Relaxed structures: Cmcm CaTi2O4(001) on Fm-3m TiN(100)

3 cells of CaTi2O4(001) on 5 of TiN(100), with [310] along [01-3]; the film is strained by +2.8% and −2.4% in the plane and +0.3% along its normal. The learned potential PET-MAD placed the film on the substrate, for up to three pairs of terminations. DFT then relaxed up to 6 Å on each side of the interface, with the rest of the substrate held and the rest of the film rigid, and the same atoms of each slab alone.

The interface (9 Ca, 30 N, 36 O and 48 Ti atoms), relaxed in r2SCAN+rVV10:
123
Lattice="2.9929 5.9858 0 -5.9858 2.9929 0 0 0 40.32" pbc="T T F"
N -5.984 2.993 7.175
N -2.991 2.993 7.175
N 0.001 2.993 7.175
N -2.991 5.985 7.175
N 0.001 5.985 7.175
Ti -1.496 1.494 7.358
Ti -4.489 4.487 7.358
Ti -1.496 4.487 7.358
Ti 1.497 4.487 7.358
Ti -1.496 7.48 7.358
N -1.497 1.495 9.338
N -4.49 4.488 9.338
N -1.497 4.488 9.338
N 1.496 4.488 9.338
N -1.497 7.481 9.338
Ti -2.995 2.991 9.359
Ti -0.002 2.991 9.359
Ti -2.995 5.984 9.359
Ti -0.002 5.984 9.359
Ti 2.991 5.984 9.359
Ti -1.499 1.496 11.439
Ti -4.492 4.489 11.439
Ti -1.499 4.489 11.439
Ti 1.494 4.489 11.439
Ti -1.499 7.482 11.439
N -2.993 2.992 11.468
N 0 2.992 11.468
N -2.993 5.984 11.468
N 0 5.985 11.468
N 2.992 5.984 11.468
N -1.499 1.494 13.524
N -1.501 4.487 13.543
N 1.495 4.489 13.549
Ti -2.999 3.005 13.585
Ti 0.001 2.988 13.579
N -4.491 4.489 13.569
Ti -3.002 5.986 13.601
Ti -0.017 5.985 13.572
N -1.5 7.485 13.56
Ti -2.985 8.972 13.589
Ti -1.486 1.49 15.604
N -0.006 5.994 15.64
N -2.999 3.004 15.692
N -0.004 2.997 15.66
Ti -4.496 4.509 15.738
Ti -1.486 4.506 15.655
Ti 1.49 4.477 15.67
N -2.996 5.988 15.728
N 2.986 5.987 15.682
Ti -1.515 7.503 15.704
N -1.511 1.469 17.647
Ti 0.041 6.051 17.612
Ti -2.922 3.013 17.701
Ti -0.054 2.966 17.707
N -1.455 4.505 17.744
Ti -2.987 5.981 17.819
Ti 2.934 5.971 17.764
N 1.432 4.502 17.881
N -1.451 7.514 17.868
N -4.502 4.519 18.014
O -0.815 2.785 19.687
O -2.25 5.813 19.759
O -2.976 8.811 19.765
Ti -0.356 4.713 20.013
Ti -1.323 7.57 19.983
Ti -5.134 4.67 20.152
O -3.638 3.475 20.902
O 1.272 3.614 20.934
O 0.311 6.521 20.9
Ti -1.955 2.43 21.266
Ti -3.03 5.419 21.435
Ti 1.996 5.43 21.39
O -0.205 1.365 21.816
O -1.262 4.384 21.77
O -2.253 7.372 21.819
O -2.506 2.271 23.247
Ca -4.659 3.203 23.211
Ca 0.264 3.224 23.198
Ca -0.679 6.235 23.184
O -3.592 5.262 23.31
O 1.441 5.269 23.273
O -0.2 1.401 24.67
O -1.198 4.394 24.67
O -2.195 7.387 24.67
Ti -1.988 2.463 25.109
Ti -2.986 5.456 25.109
Ti 2.002 5.456 25.109
O -3.598 3.577 25.739
O 1.39 3.577 25.739
O 0.392 6.57 25.739
Ti 0.783 1.702 26.376
Ti -0.215 4.695 26.376
Ti -1.212 7.688 26.376
O -1.011 2.763 26.813
O -2.008 5.756 26.813
O -3.006 8.749 26.813
Ca -1.514 0.937 28.256
O -3.659 1.891 28.257
Ca -2.512 3.93 28.256
O -4.657 4.884 28.257
O 0.331 4.884 28.257
Ca -3.509 6.923 28.256
O -1.006 2.772 29.686
O -2.004 5.765 29.686
O -3.002 8.758 29.686
Ti 0.772 1.701 30.101
Ti -0.225 4.694 30.101
Ti -1.223 7.687 30.101
O -3.601 3.572 30.739
O 1.387 3.572 30.739
O 0.389 6.565 30.739
Ti -1.997 2.443 31.41
Ti -2.994 5.436 31.41
Ti 1.994 5.436 31.41
O -0.192 1.383 31.862
O -1.19 4.376 31.862
O -2.187 7.369 31.862
O -2.626 2.234 33.143
Ca -4.575 3.247 33.103
Ca 0.413 3.247 33.103
O -3.624 5.227 33.143
O 1.364 5.227 33.143
Ca -0.584 6.24 33.103

The strained slab of Cmcm CaTi2O4(001) alone (9 Ca, 36 O and 18 Ti atoms), relaxed in r2SCAN+rVV10:
63
Lattice="2.9929 5.9858 0 -5.9858 2.9929 0 0 0 26.88" pbc="T T F"
O -0.983 2.824 6.721
O -1.982 5.816 6.721
O -2.979 8.809 6.721
Ti 0.587 1.685 7.277
Ti -0.412 4.677 7.276
Ti -1.41 7.67 7.276
O -3.73 3.57 7.858
O 1.258 3.571 7.858
O 0.26 6.564 7.858
Ti -2.098 2.452 8.334
Ti -3.096 5.445 8.335
Ti 1.892 5.446 8.334
O -0.293 1.391 8.886
O -1.291 4.384 8.886
O -2.288 7.377 8.886
O -2.607 2.282 10.264
Ca -4.727 3.239 10.274
Ca 0.261 3.239 10.274
O -3.605 5.275 10.265
O 1.384 5.275 10.264
Ca -0.737 6.232 10.274
O -0.258 1.409 11.685
O -1.256 4.402 11.685
O -2.253 7.395 11.685
Ti -2.047 2.47 12.124
Ti -3.044 5.463 12.124
Ti 1.944 5.463 12.124
O -3.656 3.585 12.755
O 1.332 3.585 12.755
O 0.334 6.577 12.755
Ti 0.725 1.71 13.391
Ti -0.273 4.703 13.391
Ti -1.271 7.696 13.391
O -1.069 2.771 13.828
O -2.067 5.764 13.828
O -3.064 8.757 13.828
Ca -1.572 0.945 15.271
O -3.717 1.899 15.272
Ca -2.57 3.938 15.271
O -4.715 4.892 15.272
O 0.273 4.892 15.272
Ca -3.567 6.931 15.271
O -1.065 2.78 16.702
O -2.062 5.773 16.702
O -3.06 8.766 16.702
Ti 0.714 1.709 17.116
Ti -0.283 4.702 17.116
Ti -1.281 7.695 17.116
O -3.659 3.579 17.754
O 1.329 3.579 17.754
O 0.331 6.572 17.754
Ti -2.055 2.451 18.425
Ti -3.053 5.444 18.425
Ti 1.936 5.444 18.425
O -0.25 1.391 18.878
O -1.248 4.384 18.878
O -2.246 7.376 18.878
Ca -4.633 3.255 20.118
Ca 0.355 3.255 20.118
Ca -0.642 6.248 20.118
O -2.684 2.242 20.158
O -3.682 5.235 20.158
O 1.306 5.235 20.158

The interface (9 Ca, 30 N, 36 O and 48 Ti atoms), relaxed in r2SCAN+rVV10:
123
Lattice="2.9929 5.9858 0 -5.9858 2.9929 0 0 0 40.32" pbc="T T F"
N -5.984 2.993 6.915
N -2.991 2.993 6.915
N 0.001 2.993 6.915
N -2.991 5.985 6.915
N 0.001 5.985 6.915
Ti -1.496 1.494 7.098
Ti -4.489 4.487 7.098
Ti -1.496 4.487 7.098
Ti 1.497 4.487 7.098
Ti -1.496 7.48 7.098
N -1.497 1.495 9.079
Ti -2.995 2.991 9.099
Ti -0.002 2.991 9.099
N -4.49 4.488 9.079
N -1.497 4.488 9.079
N 1.496 4.488 9.079
Ti -2.995 5.984 9.099
Ti -0.002 5.984 9.099
Ti 2.991 5.984 9.099
N -1.497 7.481 9.079
Ti -1.499 1.496 11.179
N -2.993 2.992 11.208
N 0 2.992 11.208
Ti -4.492 4.489 11.179
Ti -1.499 4.489 11.179
Ti 1.494 4.489 11.179
N -2.993 5.984 11.208
N 0 5.985 11.208
N 2.992 5.984 11.208
Ti -1.499 7.482 11.179
N -1.501 1.498 13.293
Ti -2.991 2.984 13.336
Ti -0.006 3.003 13.332
N -4.491 4.487 13.27
N -1.499 4.488 13.299
N 1.494 4.491 13.275
Ti -2.993 5.975 13.332
Ti -0.006 5.991 13.343
Ti 2.989 5.985 13.319
N -1.497 7.479 13.294
N -0.003 0.005 15.371
Ti -1.538 1.516 15.426
N -0.005 2.991 15.408
Ti -4.463 4.469 15.362
Ti -1.504 4.492 15.448
Ti 1.481 4.511 15.381
N -2.996 5.992 15.396
Ti -1.471 7.457 15.423
N -2.999 2.992 15.458
N -0.003 5.98 15.47
Ti -5.958 3.03 17.29
Ti 0.047 3.006 17.359
Ti -3.059 5.966 17.358
N -4.511 4.488 17.492
N 1.53 4.492 17.532
N -1.465 1.511 17.61
Ti -3.077 2.966 17.559
N -1.502 4.49 17.643
Ti 0.067 5.97 17.551
N -1.559 7.471 17.654
O -3.149 2.906 19.885
O 0.565 5.781 19.916
Ca -1.262 1.743 19.995
Ca -1.932 4.85 19.978
O -4.021 5.77 20.012
Ca -3.254 7.784 19.953
O -5.582 3.664 21.229
O -0.543 3.605 21.288
O -1.598 6.741 21.296
Ti -3.781 2.657 21.637
Ti 1.245 2.567 21.666
Ti 0.236 5.616 21.753
O -2.21 1.495 22.392
O -3.162 4.47 22.432
O 1.793 4.452 22.399
Ti -0.554 0.36 22.988
Ti -1.545 3.334 22.988
Ti -2.548 6.367 22.992
O 0.223 2.259 23.416
O -0.785 5.271 23.413
O -1.776 8.288 23.398
O -2.113 3.168 24.848
Ca -4.255 4.11 24.847
Ca 0.734 4.11 24.847
O -3.111 6.16 24.848
O 1.877 6.16 24.848
Ca -0.264 7.103 24.847
O 0.234 2.276 26.292
O -0.763 5.269 26.292
O -1.761 8.262 26.292
Ti -0.561 0.348 26.729
Ti -1.559 3.341 26.729
Ti -2.556 6.334 26.729
O -2.177 1.485 27.363
O -3.174 4.478 27.363
O 1.814 4.478 27.363
Ti -3.791 2.622 27.997
Ti 1.198 2.622 27.997
Ti 0.2 5.615 27.997
O -5.583 3.693 28.433
O -0.595 3.693 28.433
O -1.592 6.686 28.433
Ca -1.119 1.85 29.841
Ca -2.117 4.843 29.841
Ca -3.115 7.836 29.841
O -3.237 2.806 29.859
O -4.235 5.799 29.859
O 0.754 5.799 29.859
O -5.541 3.701 31.222
O -0.553 3.701 31.222
O -1.55 6.694 31.222
Ti -3.748 2.637 31.779
Ti 1.24 2.637 31.779
Ti 0.243 5.63 31.779
O -2.101 1.523 32.288
O -3.099 4.516 32.288
O 1.889 4.516 32.288
Ti -0.417 0.421 32.827
Ti -1.415 3.414 32.827
Ti -2.412 6.407 32.827
O 0.146 2.27 33.394
O -0.851 5.263 33.394
O -1.849 8.256 33.394

The strained slab of Cmcm CaTi2O4(001) alone (9 Ca, 36 O and 18 Ti atoms), relaxed in r2SCAN+rVV10:
63
Lattice="2.9929 5.9858 0 -5.9858 2.9929 0 0 0 26.88" pbc="T T F"
Ca -1.171 1.822 6.72
O -3.133 2.83 6.739
Ca -2.168 4.815 6.72
O -4.131 5.823 6.739
O 0.857 5.823 6.739
Ca -3.166 7.808 6.72
O -5.579 3.678 8.006
O -0.59 3.678 8.006
O -1.588 6.671 8.006
Ti -3.76 2.621 8.459
Ti 1.229 2.621 8.459
Ti 0.231 5.614 8.459
O -2.183 1.484 9.162
O -3.181 4.477 9.162
O 1.807 4.477 9.162
Ti -0.56 0.363 9.756
Ti -1.557 3.356 9.756
Ti -2.555 6.348 9.756
O 0.212 2.282 10.17
O -0.785 5.275 10.17
O -1.783 8.268 10.17
O -2.118 3.171 11.61
Ca -4.259 4.113 11.61
Ca 0.729 4.113 11.61
O -3.115 6.164 11.61
O 1.873 6.164 11.61
Ca -0.268 7.106 11.61
O 0.23 2.279 13.055
O -0.768 5.272 13.055
O -1.765 8.265 13.055
Ti -0.566 0.351 13.491
Ti -1.563 3.344 13.491
Ti -2.561 6.337 13.491
O -2.181 1.488 14.126
O -3.179 4.481 14.126
O 1.809 4.481 14.126
Ti -3.795 2.625 14.759
Ti 1.193 2.625 14.759
Ti 0.196 5.618 14.759
O -5.587 3.696 15.195
O -0.599 3.696 15.195
O -1.597 6.689 15.195
Ca -1.124 1.853 16.603
O -3.241 2.809 16.622
Ca -2.121 4.846 16.603
O -4.239 5.802 16.622
O 0.749 5.802 16.622
Ca -3.119 7.839 16.603
O -5.545 3.704 17.985
O -0.557 3.704 17.985
O -1.555 6.697 17.985
Ti -3.752 2.64 18.542
Ti 1.236 2.64 18.542
Ti 0.238 5.633 18.542
O -2.105 1.526 19.051
O -3.103 4.519 19.051
O 1.885 4.519 19.051
Ti -0.421 0.424 19.59
Ti -1.419 3.417 19.59
Ti -2.417 6.41 19.59
O 0.142 2.273 20.156
O -0.855 5.266 20.156
O -1.853 8.259 20.156
